Relaxed surfaces of RuNiAl2 (Fm-3m)

Miller indices refer to the conventional cell with roughly a = 5.8 Å. A slab's termination, or an adsorbate's site, needn't be the most stable one. Unless it was free, the lattice is the bulk crystal's, which may come from another functional.

A (110) slab (14 Al, 7 Ni and 7 Ru atoms), relaxed in r2SCAN:
28
Lattice="4.1336 0 0 0 5.8458 0 0 0 26.8207" pbc="T T F"
Al 2.067 1.471 7.131
Al 2.067 4.374 7.131
Ru 0 0 7.269
Ni 0 2.923 7.345
Ni 2.067 0 9.306
Al 0 1.443 9.261
Ru 2.067 2.923 9.301
Al 0 4.403 9.261
Al 2.067 1.463 11.333
Al 2.067 4.382 11.333
Ru 0 0 11.359
Ni 0 2.923 11.353
Ni 2.067 0 13.41
Al 0 1.464 13.41
Ru 2.067 2.923 13.41
Al 0 4.382 13.41
Ru 0 0 15.462
Al 2.067 1.463 15.488
Ni 0 2.923 15.467
Al 2.067 4.382 15.488
Ni 2.067 0 17.515
Ru 2.067 2.923 17.52
Al 0 1.443 17.559
Al 0 4.403 17.559
Ni 0 2.923 19.476
Ru 0 0 19.552
Al 2.067 1.471 19.69
Al 2.067 4.374 19.69

A (111) slab (20 Al, 10 Ni and 10 Ru atoms), relaxed in r2SCAN:
40
Lattice="4.1336 0 0 0 7.1596 0 0 0 31.2953" pbc="T T F"
Ni 0 2.385 7.565
Al 2.067 1.124 7.964
Al 0 4.795 8.058
Ru 0 0.022 8.942
Ru 2.067 3.536 8.901
Al 2.067 5.938 9.615
Al 0 2.397 9.841
Ni 2.067 1.176 10.64
Ni 0 4.786 10.618
Al 0 0.001 11.411
Al 2.067 3.579 11.394
Ru 0 2.39 12.325
Ru 2.067 5.963 12.271
Al 2.067 1.187 13.111
Al 0 4.78 13.108
Ni 0 0 13.963
Ni 2.067 3.58 13.97
Al 0 2.391 14.82
Al 2.067 5.963 14.789
Ru 2.067 1.193 15.648
Ru 0 4.773 15.648
Al 2.067 3.583 16.506
Al 0 7.155 16.475
Ni 0 2.387 17.332
Ni 2.067 5.966 17.325
Al 2.067 1.2 18.184
Al 0 4.766 18.187
Ru 2.067 3.583 19.024
Ru 0 7.156 18.97
Al 0 2.386 19.884
Al 2.067 5.967 19.902
Ni 2.067 1.21 20.655
Ni 0 4.76 20.677
Al 0 7.149 21.455
Al 2.067 3.608 21.68
Ru 0 2.365 22.354
Ru 2.067 6.01 22.394
Al 0 4.751 23.237
Al 2.067 1.262 23.332
Ni 0 0.002 23.73

A (331) slab (32 Al, 16 Ni and 16 Ru atoms), relaxed in r2SCAN:
64
Lattice="8.2672 0 0 2.0668 9.0089 0 0 0 25.1489" pbc="T T F"
Ni 4.132 2.623 7.514
Al 2.031 1.381 7.58
Al 6.238 1.39 7.582
Ru 2.065 8.941 7.992
Ru 6.206 8.981 7.974
Al 4.159 7.54 8.172
Al 8.245 7.524 8.165
Al 4.13 4.763 8.733
Ni 2.057 6.159 8.675
Ni 6.209 6.156 8.693
Al 8.271 4.711 8.777
Ru 2.09 3.328 9.209
Ru 6.178 3.343 9.215
Al 8.264 1.943 9.453
Al 4.137 1.842 9.644
Ni 2.056 0.456 9.936
Ni 6.212 0.457 9.934
Al 2.067 8.046 10.245
Al 6.2 8.053 10.242
Ru 4.135 6.625 10.574
Ru 8.266 6.63 10.578
Al 2.068 5.201 10.869
Al 6.199 5.191 10.908
Ni 8.267 3.788 11.234
Ni 4.133 3.79 11.266
Al 2.065 2.381 11.534
Al 6.202 2.389 11.544
Ru 4.138 0.937 11.941
Ru 8.264 0.957 11.886
Al 4.127 8.527 12.245
Al 8.274 8.53 12.248
Ni 2.068 7.112 12.572
Ni 6.199 7.113 12.577
Al 4.14 5.697 12.904
Al 8.26 5.695 12.901
Ru 2.063 4.278 13.208
Ru 6.204 4.258 13.263
Al 4.135 2.835 13.615
Al 8.265 2.827 13.604
Ni 2.067 1.425 13.883
Ni 6.201 1.428 13.915
Al 8.269 0.024 14.241
Al 4.133 0.015 14.279
Ru 4.133 7.599 14.575
Ru 8.268 7.594 14.571
Al 2.067 6.171 14.906
Al 6.2 6.179 14.903
Ni 4.144 4.76 15.213
Ni 8.255 4.759 15.215
Al 2.063 3.374 15.505
Al 6.204 3.272 15.696
Ru 4.111 1.888 15.939
Ru 8.289 1.873 15.933
Al 2.07 0.453 16.415
Al 6.197 0.504 16.371
Ni 2.058 8.069 16.456
Ni 6.21 8.066 16.474
Al 4.108 6.685 16.977
Al 8.29 6.701 16.984
Ru 2.062 5.243 17.175
Ru 6.202 5.284 17.157
Ni 2.068 2.593 17.635
Al 4.169 3.834 17.569
Al 8.23 3.826 17.566

A (210) slab (32 Al, 16 Ni and 16 Ru atoms), relaxed in r2SCAN:
64
Lattice="5.8458 0 0 0 13.0715 0 0 0 24.8772" pbc="T T F"
Al 1.456 1.761 7.32
Al 4.39 1.761 7.32
Ru 0 13.017 7.945
Ru 2.923 6.679 8.005
Ni 2.923 13.049 8.018
Ni 0 6.598 8.106
Al 1.488 11.037 8.412
Al 4.358 11.037 8.412
Al 1.491 4.709 8.451
Al 4.354 4.709 8.451
Ru 2.923 2.705 9.075
Ru 0 9.143 9.124
Ni 0 2.689 9.154
Ni 2.923 9.177 9.214
Al 1.445 0.667 9.841
Al 4.401 0.667 9.841
Al 1.485 7.244 9.871
Al 4.361 7.244 9.871
Ru 0 5.229 10.493
Ni 2.923 5.253 10.497
Ni 0 11.774 10.466
Ru 2.923 11.771 10.47
Al 1.457 3.28 11.103
Al 4.388 3.28 11.103
Al 1.443 9.791 11.058
Al 4.403 9.791 11.058
Ru 0 1.319 11.812
Ni 2.923 1.324 11.772
Ni 0 7.846 11.832
Ru 2.923 7.857 11.86
Al 1.47 12.405 12.424
Al 4.376 12.405 12.424
Al 1.453 5.895 12.453
Al 4.393 5.895 12.453
Ru 0 10.443 13.018
Ni 2.923 10.454 13.045
Ni 0 3.904 13.105
Ru 2.923 3.909 13.066
Al 1.465 1.949 13.774
Al 4.38 1.949 13.774
Al 1.48 8.509 13.819
Al 4.366 8.509 13.819
Ru 2.923 -0.001 14.384
Ru 0 6.53 14.407
Ni 2.923 6.526 14.411
Ni 0 13.048 14.38
Al 1.478 4.561 15.036
Al 4.368 4.561 15.036
Al 1.438 11.057 15.006
Al 4.408 11.057 15.006
Ni 2.923 2.539 15.723
Ni 0 9.124 15.663
Ru 0 2.523 15.802
Ru 2.923 9.157 15.753
Al 1.432 0.52 16.426
Al 4.414 0.52 16.426
Al 1.435 7.263 16.465
Al 4.411 7.263 16.465
Ni 2.923 11.702 16.771
Ni 0 5.251 16.859
Ru 2.923 5.283 16.932
Ru 0 11.621 16.873
Al 1.467 3.468 17.558
Al 4.378 3.468 17.558
